Relaxed structures: amorphous Sb22As18Se60

A learned potential made each cell by melting and quenching, and DFT then relaxed it at 0 K.

A cell of the glass, with its volume free (18 As, 22 Sb and 60 Se atoms), relaxed in r2SCAN+rVV10:
100
Lattice="14.4412 0 0 0 14.4412 0 0 0 14.4412" pbc="T T T"
Sb 4.017 9.588 0.039
Se 2.473 4.882 0.24
Sb 9.609 1.722 0.333
Sb 11.124 10.856 0.297
Se 12.349 4.782 0.387
Se 4.702 1.702 0.713
Se 0.705 1.509 0.767
As 6.987 6.142 0.836
Se 6.229 10.785 0.875
As 12.39 0.263 1.578
Se 0.191 7.207 1.596
Sb 11.996 6.959 1.74
Se 10.035 13.924 1.673
Sb 4.403 4.04 1.79
Sb 2.777 0.673 2.159
As 0.606 9.482 2.238
Se 3.11 8.843 2.338
Sb 13.81 3.871 2.42
Se 8.666 5.588 2.518
As 8.793 8.009 2.917
Se 12.149 2.051 3.241
As 6.125 10.522 3.26
Se 5.989 13.746 3.326
Se 8.095 2.269 3.47
Se 6.467 8.112 3.542
Se 12.737 9.513 3.518
Se 2.801 2.813 3.591
Se 8.469 11.061 3.554
As 0.213 13.944 3.842
Se 12.293 5.439 4.11
Se 1.284 11.777 4.187
As 7.989 0.067 4.508
Se 12.429 13.286 4.585
Se 4.35 5.722 4.828
Sb 14.348 6.946 5.004
Se 9.856 7.968 5.087
Sb 5.481 3.369 5.281
Sb 9.454 3.573 5.304
Sb 13.475 11.05 5.437
Sb 4.548 14.167 5.482
Se 1.059 0.771 5.675
Se 0.84 4.704 5.911
As 8.059 11.197 5.967
Se 2.386 8.11 6.286
As 7.909 8.608 6.305
Se 10.162 1.343 6.517
Se 6.777 0.545 6.565
Se 10.339 11.562 6.643
Se 4.469 11.747 6.589
As 2.864 5.77 6.714
Se 7.437 4.422 6.763
Se 3.734 2.665 7.132
Se 13.029 7.81 7.129
Sb 13.97 14.338 7.639
Se 12.08 4.389 7.889
As 11.372 2.164 8.448
Se 9.067 8.298 8.387
Se 1.141 12.173 8.354
Sb 0.682 8.523 8.491
As 3.611 12.73 8.589
Se 0.617 1.871 8.842
Sb 5.389 3.348 9.032
As 10.022 5.19 9.011
Sb 9.928 10.658 9.058
Se 7.528 11.762 9.098
As 6.078 9.807 9.167
Se 0.674 6.062 9.513
Se 6.455 1.037 9.689
Se 4.432 6.909 9.679
Se 9.687 2.986 10
Se 4.041 10.882 10.057
Se 12.494 13.284 10.132
Se 12.951 9.404 10.22
Se 7.386 5.25 10.667
Se 3.629 2.939 10.93
Se 10.805 6.512 10.918
Sb 0.136 12.108 10.968
Sb 13.763 1.392 11.071
Sb 2.574 6.029 11.349
Se 6.883 9.07 11.33
As 5.885 6.906 11.617
Sb 13.643 7.519 11.777
Se 1.232 14.314 11.933
Sb 5.768 1.753 12.088
Se 6.278 12.35 12.156
Se 0.274 3.711 12.256
Se 1.694 8.414 12.273
Se 8.605 0.595 12.622
Sb 9.205 5.145 12.582
Se 9.708 11.446 12.638
Se 4.722 13.887 12.923
As 2.046 2.794 13.531
Se 8.469 7.348 13.744
As 8.094 12.904 13.696
Se 12 8.579 13.762
Se 12.06 1.416 13.919
Se 6.787 4.063 14.213
As 0.424 10.343 14.247
Se 13.333 12.214 14.203
Se 2.405 11.695 14.26

A cell of the glass, with its volume free (18 As, 22 Sb and 60 Se atoms), relaxed in r2SCAN+rVV10:
100
Lattice="14.4553 0 0 0 14.4553 0 0 0 14.4553" pbc="T T T"
As 1.384 10.29 0.063
Se 8.193 7.421 0.197
Sb 4.541 12.427 0.24
Se 12.6 3.635 0.282
Se 4.412 1.455 0.408
Se 1.624 4.168 0.486
Sb 11.706 8.259 0.535
Se 3.946 7.133 0.592
Se 0.666 0.454 0.693
As 13.782 11.535 0.84
As 8.11 12.837 0.784
Se 14.015 7.154 0.992
Se 9.477 10.967 1.537
As 6.266 2.523 1.614
Se 9.058 0.412 1.746
Se 3.008 10.821 1.773
Sb 2.342 2.091 1.877
Sb 11.522 14.084 1.916
Se 9.929 4.918 2.228
Se 6.223 12.848 2.249
Se 6.373 9.282 2.565
Se 4.879 4.196 2.694
Sb 7.947 6.647 2.679
Se 13.1 10.168 2.726
Se 12.192 1.781 3.265
As 8.329 10.334 3.583
Se 0.654 13.267 3.841
Se 1.482 5.281 3.945
Se 9.624 8.32 3.875
Se 11.072 12.883 4.231
Sb 0.617 10.716 4.301
As 8.257 2.482 4.414
Sb 13.253 5.211 4.383
As 4.813 9.494 4.435
Se 4.452 7.1 4.588
Se 6.227 1.175 4.705
As 2.087 7.233 5.153
Se 1.979 1.659 5.27
Sb 4.962 3.411 5.288
Se 4.152 12.798 5.325
Sb 12.004 0.481 5.481
Se 13.219 7.547 5.493
Se 7.369 4.368 5.643
Se 10.48 5.054 5.71
Sb 8.445 13.394 6.131
Sb 1.837 13.66 6.145
Se 6.409 9.876 6.209
Se 9.469 1.399 6.366
Se 13.611 3.492 6.397
Se 13.545 11.328 6.487
As 11.092 10.735 6.626
As 11.034 7.219 6.826
Se 2.068 6.143 7.326
Se 2.301 9.854 7.407
As 1.927 2.694 7.454
Sb 5.022 11.685 7.527
Se 10.463 12.769 7.714
Sb 11.464 3.828 7.906
Se 4.213 1.856 7.977
Se 8.28 7.382 8.013
Se 5.39 5.489 8.234
Sb 14.103 9.322 8.227
Se 6.912 13.4 8.22
Se 0.296 1.344 8.604
Se 11.319 9.52 8.646
As 3.029 7.905 8.661
Se 11.852 6.184 8.865
Sb 7.805 4.945 9.028
As 4.221 3.818 9.531
Se 2.992 13.074 9.553
Se 6.26 9.491 9.984
Se 1.128 7.276 10.088
Se 14.209 11.053 10.156
As 8.357 8.246 10.257
Se 9.424 0.881 10.483
Sb 5.209 0.603 10.57
Sb 1.225 0.123 10.702
Se 6.12 3.109 10.81
Sb 2.229 10.753 10.75
Se 12.272 3.401 10.861
Se 7.561 6.2 11.316
As 6.319 11.456 11.403
Se 8.696 11.691 11.355
Se 3.07 1.621 11.725
Se 3.243 5.265 12.045
As 10.737 2.177 12.144
Se 1.298 8.377 12.242
As 8.799 13.905 12.341
Sb 3.921 7.708 12.545
Se 11.476 6.963 12.723
Se 6.485 14.382 12.889
Se 12.152 0.299 12.985
Se 1.808 12.114 12.97
Sb 14.092 2.019 13.306
Sb 13.633 5.626 13.352
Se 5.869 10.432 13.567
Se 12.421 10.466 13.663
Se 6.957 3.655 14.075
Sb 9.239 5.046 14.18
As 3.897 4.789 14.355

A cell of the glass, with its volume free (18 As, 22 Sb and 60 Se atoms), relaxed in r2SCAN+rVV10:
100
Lattice="14.3629 0 0 0 14.3629 0 0 0 14.3629" pbc="T T T"
As 9.119 5.275 0.153
Se 5.747 9.759 0.346
Se 0.992 12.525 0.318
Sb 1.448 6.825 0.384
Se 11.026 9.505 0.424
Sb 0.733 0.708 0.513
Se 1.033 3.5 0.479
Sb 10.539 12.118 0.47
As 7.323 3.588 0.6
Se 2.119 9.357 0.571
Se 3.772 1.206 1.155
Se 8.567 1.685 1.321
Se 8.798 7.263 1.36
As 3.241 3.577 1.519
Se 8.324 12.137 1.777
Sb 5.939 7.117 2.162
Se 13.164 6.542 2.319
Sb 12.326 3.989 2.354
Se 11.915 12.219 2.745
As 0.837 12.441 2.814
Se 3.244 7.028 2.942
Sb 11.788 9.631 2.997
Se 0.367 0.433 3.126
Se 3.36 12.466 3.111
Se 11.017 1.213 3.442
Se 10.046 4.715 3.379
As 3.492 0.463 3.518
Se 6.056 4.807 3.49
As 9.001 2.516 3.555
Se 2.523 3.511 3.812
Se 9.31 9.639 3.856
Se 5.834 0.552 4.172
Se 0.744 9.279 4.299
As 3.957 5.364 4.545
Sb 0.124 6.608 4.577
Se 6.471 8.722 5.15
Se 13.556 3.746 5.264
As 13.518 10.395 5.729
As 11.386 1.331 5.818
Se 12.261 7.261 5.823
Sb 8.902 7.93 5.786
Se 0.116 12.577 5.831
As 11.343 3.83 6.17
Se 3.279 9.138 6.236
Se 9.076 0.71 6.253
Sb 2.899 12.062 6.372
As 5.497 0.953 6.543
Se 3.029 0.677 6.595
Se 5.384 3.358 6.752
Se 5.651 11.831 7.015
Sb 9.456 11.777 6.957
As 5.56 9.419 7.226
Sb 7.923 3.769 7.344
Se 1.014 6.356 7.688
Se 9.343 9.338 7.92
Se 4.233 6.345 8.024
As 13.199 7.517 8.02
Se 14.178 9.729 7.974
Se 11.729 12.38 8.119
As 2.593 8.086 8.333
Se 14.316 0.775 8.552
Sb 14.215 3.394 8.573
Se 11.584 3.512 8.614
Se 7.757 6.039 8.601
Sb 9.722 0.594 8.866
Se 2.249 12.021 8.936
As 2.347 0.681 9.073
Se 8.251 12.75 9.065
Se 2.83 3.108 9.294
Se 7.814 2.308 9.442
Sb 4.655 11.728 9.915
Se 5.278 14.298 9.877
Sb 5.677 6.081 10.203
Sb 10.931 11.787 10.586
Se 5.933 8.561 10.802
Sb 0.425 7.073 11.103
Se 11.818 9.252 11.076
Se 13.943 3.912 11.195
Se 1.25 9.596 11.285
Se 13.354 12.45 11.435
Se 10.03 0.508 11.674
Sb 12.979 0.653 11.757
Sb 2.025 3.257 11.84
Se 1.334 0.611 12.062
Se 5.403 2.99 12.091
Se 8.592 5.427 12.143
Se 2.601 6.282 12.281
Sb 5.467 0.403 12.38
Se 3.567 11.89 12.436
As 7.803 3.083 12.553
Se 8.476 10.844 12.651
As 3.305 9.51 12.752
Se 8.071 0.072 12.999
Sb 13.364 9.92 13.054
Sb 7.229 8.223 13.181
Se 13.463 7.176 13.373
As 6.935 11.845 14.143
Se 11.248 4.365 14.213
Se 5.453 6.255 14.151
Se 12.584 0.936 14.315

A cell of the glass, with its volume free (18 As, 22 Sb and 60 Se atoms), relaxed in r2SCAN+rVV10:
100
Lattice="14.3202 0 0 0 14.3202 0 0 0 14.3202" pbc="T T T"
Se 0.408 2.422 0.037
Sb 1.385 6.194 0.034
As 4.953 3.303 0.246
Sb 7.728 1.112 0.347
Se 0.118 12.929 0.481
Sb 11.826 12.851 0.564
Se 6.098 8.728 0.87
Se 11.8 10.235 0.906
As 9.892 3.982 0.984
Se 4.964 5.601 1.008
Sb 12.171 6.841 0.967
Sb 0.223 10.26 1.036
Se 8.074 12.878 0.958
As 3.809 8.526 1.367
Se 3.177 10.955 1.563
Se 9.836 1.701 1.808
Se 12.154 4.323 1.908
Se 5.921 1.985 2.05
As 1.612 1.777 2.072
Se 0.098 7.339 2.127
Se 8.414 5.017 2.504
Sb 8.798 7.802 2.527
Se 2.536 4.024 2.562
Se 11.611 13.261 3.362
Se 14.064 1.77 3.524
Se 8.889 10.5 3.554
Se 0.157 10.593 3.669
As 14.013 13.6 3.75
Se 11.044 7.554 3.943
As 2.549 10.877 3.898
Sb 11.45 10.494 3.973
Se 6.796 7.539 4.17
Se 2.771 13.272 4.171
Se 2.947 7.218 4.481
Se 5.805 11.287 4.514
Sb 11.137 4.594 4.713
Se 8.408 13.724 4.77
As 5.948 13.627 4.857
Sb 2.707 4.645 5.095
Se 13.652 5.129 5.103
Sb 8.591 1.966 5.182
Se 11.164 1.962 5.358
Se 5.312 4.207 5.35
As 7.912 6.246 5.835
Se 13.739 13.564 6.135
Sb 7.832 10.573 6.153
Se 0.656 9.194 6.631
Se 11.405 10.631 6.655
Sb 1.972 13.361 6.677
Se 2.355 1.597 6.779
As 2.709 7.895 6.775
Sb 11.513 7.956 6.813
As 5.743 5.961 7.049
As 3.914 10.145 7.049
Se 8.873 8.054 7.19
Se 5.359 13.491 7.242
Sb 13.356 3.93 7.437
Se 10.971 5.001 7.534
Sb 4.901 1.744 7.638
Se 8.049 1.752 7.734
Se 6.031 9.43 7.875
Sb 8.908 13.573 8.186
Se 0.472 5.824 8.535
Se 11.345 14.292 8.779
Se 6.797 4.851 8.904
As 0.755 9.376 9.031
Se 13.72 11.4 9.18
Se 3.023 10.222 9.324
As 2.291 4.52 9.387
Se 11.876 7.641 9.643
Se 9.562 10.736 9.648
Se 3.57 6.543 9.694
Sb 10.481 2.16 9.848
As 3.1 13.944 10.133
Se 4.614 1.489 10.269
Se 12.893 3.053 10.426
Se 7.734 14.02 10.478
Se 1.019 0.811 10.573
As 9.62 7.358 10.698
As 5.274 5.274 10.821
Sb 11.838 10.009 10.998
Se 9.569 5.083 11.475
Se 1.598 4.379 11.71
Sb 0.249 12.083 11.714
Sb 8.902 12.091 11.739
Se 6.206 7.2 11.855
Se 12.023 12.617 11.992
Se 14.192 9.573 12.298
Se 10.321 1.586 12.42
Se 6.885 10.624 12.363
Se 3.312 13.101 12.468
Sb 2.283 2.024 12.566
Sb 11.675 3.825 12.612
Se 10.313 8.586 12.683
Se 13.471 6.471 13.012
Se 5.421 14.024 13.051
Se 6.929 3.753 13.221
Se 2.741 8.316 13.505
As 6.899 6.204 14.004
As 6.099 11.971 14.186

A cell of the glass, with its volume free (18 As, 22 Sb and 60 Se atoms), relaxed in r2SCAN+rVV10:
100
Lattice="14.297 0 0 0 14.297 0 0 0 14.297" pbc="T T T"
Se 7.255 7.608 0.062
Se 4.368 10.076 0.078
Sb 1.399 8.302 0.323
Se 13.169 8.005 0.435
Se 6.37 13.084 0.614
As 10.085 3.38 0.759
Se 10.354 5.767 1.059
Se 1.081 11.077 1.093
Sb 8.224 9.946 1.198
As 4.23 12.217 1.226
As 12.954 11.152 1.783
Se 4.586 6.322 2.015
Sb 7.299 6.006 2.073
Se 7.407 1.83 2.336
Se 2.083 2.459 2.274
Sb 13.175 2.574 2.515
Se 13.477 5.195 2.537
Sb 1.782 5.092 2.646
Se 9.33 13.151 2.584
Se 9.749 8.777 2.941
Se 13.235 13.291 2.91
As 7.076 13.786 2.854
Se 1.718 8.127 2.962
Se 6.382 9.774 3.05
Se 10.63 2.773 3.057
As 5.475 2.888 3.339
Sb 13.543 8.364 3.949
As 7.699 8.018 4.007
Sb 1.142 12.267 4.109
Se 4.708 1.068 4.703
As 1.876 2.183 4.667
Se 13.781 2.376 5.096
Se 4.543 7.32 5.084
Sb 9.909 12.096 5.12
Se 6.634 4.123 5.191
Se 2.694 4.403 5.213
Se 4.077 11.405 5.249
Se 14.236 10.39 5.455
Sb 12.104 5.032 5.674
Se 11.807 13.723 5.834
As 7.828 1.381 5.957
Se 10.113 6.711 6.006
Se 14.011 6.874 5.975
Se 1.121 13.626 6.348
Sb 3.171 9.213 6.502
Se 8.129 13.276 6.595
Sb 4.706 3.093 6.685
Se 9.774 2.624 6.842
As 5.908 6.978 7.002
As 3.388 12.92 6.972
Se 10.013 10.234 7.415
Se 6.415 1.532 7.938
Sb 10.81 0.485 7.978
Se 5.328 9.051 8.019
Se 12.272 4.79 8.295
Se 13.298 1.241 8.418
Se 4.635 5.325 8.439
Sb 11.09 7.124 8.433
As 2.082 5.3 8.515
Se 2.206 2.55 8.63
Se 1.438 7.876 8.705
Se 2.763 11.198 8.674
As 11.214 11.709 8.75
Se 13.214 10.347 9.068
Sb 8.155 4.176 9.477
Se 6.474 12.581 9.461
Se 8.766 6.733 9.65
Sb 0.558 12.273 9.682
As 7.869 10.639 9.984
Se 3.623 14.117 10.123
As 3.078 2.099 10.809
Sb 13.158 2.293 10.8
Se 1.846 5.091 10.892
Se 9.917 11.557 10.89
Sb 9.318 0.494 11.144
Se 9.951 3.119 11.097
Sb 1.659 7.694 11.22
Se 6.633 1.276 11.329
Se 6.439 4.713 11.503
As 5.451 13.362 11.495
Se 12.085 6.222 11.555
Se 4.238 8.014 11.562
Se 12.2 14.225 11.561
Se 1.28 11.077 11.916
Se 1.077 1.462 12.037
As 4.579 10.383 11.98
Se 6.992 10.175 12.205
Sb 12.541 8.664 12.281
Sb 9.64 6.324 12.807
As 6.852 2.997 13.135
Se 10.106 8.828 13.156
As 0.899 12.757 13.625
Se 9.202 0.226 13.733
Se 12.163 2.978 13.942
Sb 4.324 5.531 13.859
Se 3.082 13.725 14.023
Se 4.66 2.926 14.128
Se 11.803 11.6 14.094
Sb 11.763 0.139 14.167
Se 1.711 5.422 14.254

A cell of the glass, with its volume free (18 As, 22 Sb and 60 Se atoms), relaxed in r2SCAN+rVV10:
100
Lattice="14.4066 0 0 0 14.4066 0 0 0 14.4066" pbc="T T T"
Se 11.277 5.266 0.144
Se 5.863 6.921 0.224
Sb 3.626 13.837 0.422
Se 6.316 13.465 0.503
Se 0.268 14.079 0.944
As 13.486 11.949 1.099
Sb 7.471 1.817 1.237
Se 2.568 8.148 1.166
As 9.425 9.631 1.182
Se 5.981 10.252 1.24
Se 11.824 9.038 1.266
As 1.645 5.892 1.392
Se 11.273 12.926 1.421
As 10.508 3.538 1.584
As 4.638 4.477 1.627
Se 8.198 4.311 1.884
Se 4.976 2.116 2.016
As 6.279 8.094 2.333
Se 2.423 11.298 2.355
Se 8.684 7.743 2.51
Sb 7.112 12.087 2.746
As 1.385 9.186 2.982
Se 2.838 4.94 3.244
Se 13.165 1.382 3.37
Se 8.391 0.879 3.525
Se 11.569 4.57 3.473
Sb 11.755 13.678 3.863
Se 0.238 6.306 4.091
Sb 1.545 13.054 4.078
Se 5.197 13.233 4.099
Se 6.221 5.575 4.338
Se 13.643 11.926 4.399
Se 10.889 9.948 4.519
Se 2.988 8.645 4.718
As 11.679 2.585 4.857
Se 6.834 10.007 4.93
As 12.402 8.031 5.028
Sb 6.77 2.324 5.111
Sb 8.7 5.658 5.25
Se 3.14 2.467 5.559
As 1.36 7.324 5.897
Se 8.773 12.747 5.917
Se 13.411 3.515 6.243
Se 2.529 11.948 6.277
Sb 6.209 12.325 6.317
Sb 5.46 7.081 6.371
Se 14.099 9.077 6.361
Sb 9.079 10.141 6.394
Se 8.664 3.391 6.555
Se 11.185 7.01 6.907
Se 6.396 0.752 7.224
Se 0.387 0.203 7.337
Se 7.88 7.075 7.322
Sb 3.69 0.691 7.457
Sb 2.551 4.094 7.483
As 0.463 12.165 7.563
Se 11.476 11.724 7.822
Se 4.956 5.007 7.909
Se 11 0.995 8.067
As 12.093 3.958 8.202
As 13.084 6.257 8.19
Se 3.095 8.24 8.687
As 9.885 13.36 8.775
Se 6.152 9.647 9.059
Sb 13.182 0.502 9.369
Se 3.284 2.417 9.374
Se 13.742 3.037 9.705
As 7.893 11.154 9.716
Se 1.066 11.667 9.811
Se 4.605 13.483 9.785
Se 9.554 9.435 10.074
As 11.598 10.747 10.054
Sb 3.748 10.294 10.207
Sb 7.315 3.194 10.313
Se 12.342 7.023 10.335
Sb 3.736 6.58 10.621
Se 8.26 0.781 10.725
Se 9.533 4.376 10.933
Se 1.246 5.689 10.944
As 0.156 7.82 11.012
Se 10.919 12.847 10.991
Se 7.057 7.055 11.128
Sb 2.398 13.968 11.246
Sb 6.206 14.074 11.842
Se 7.435 11.778 12.007
Se 3.429 8.636 12.257
Sb 12.287 3.865 12.528
Se 6.313 3.568 12.718
Sb 6.463 8.876 12.917
Se 3.503 1.284 13.042
Sb 8.12 5.498 12.985
Se 2.945 12.09 12.97
Sb 13.782 0.666 13.064
Se 11.308 1.508 13.055
Se 13.366 11.448 13.151
As 12.224 9.278 13.317
Se 14.009 7.643 13.363
Se 9.118 8.719 13.41
Se 0.217 3.02 13.51
Se 3.113 4.758 14.189
